Relaxed crystal structures

BaRu2As2 (I4/mmm), no spin, relaxed in r2SCAN+rVV10:
{"group": "I4/mmm", "cell": {"a": 4.151, "c": 12.263}, "sites": [["Ba", "2a", 0, 0, 0], ["Ru", "4d", 0, 0.5, 0.25], ["As", "4e", 0, 0, 0.3502]]}
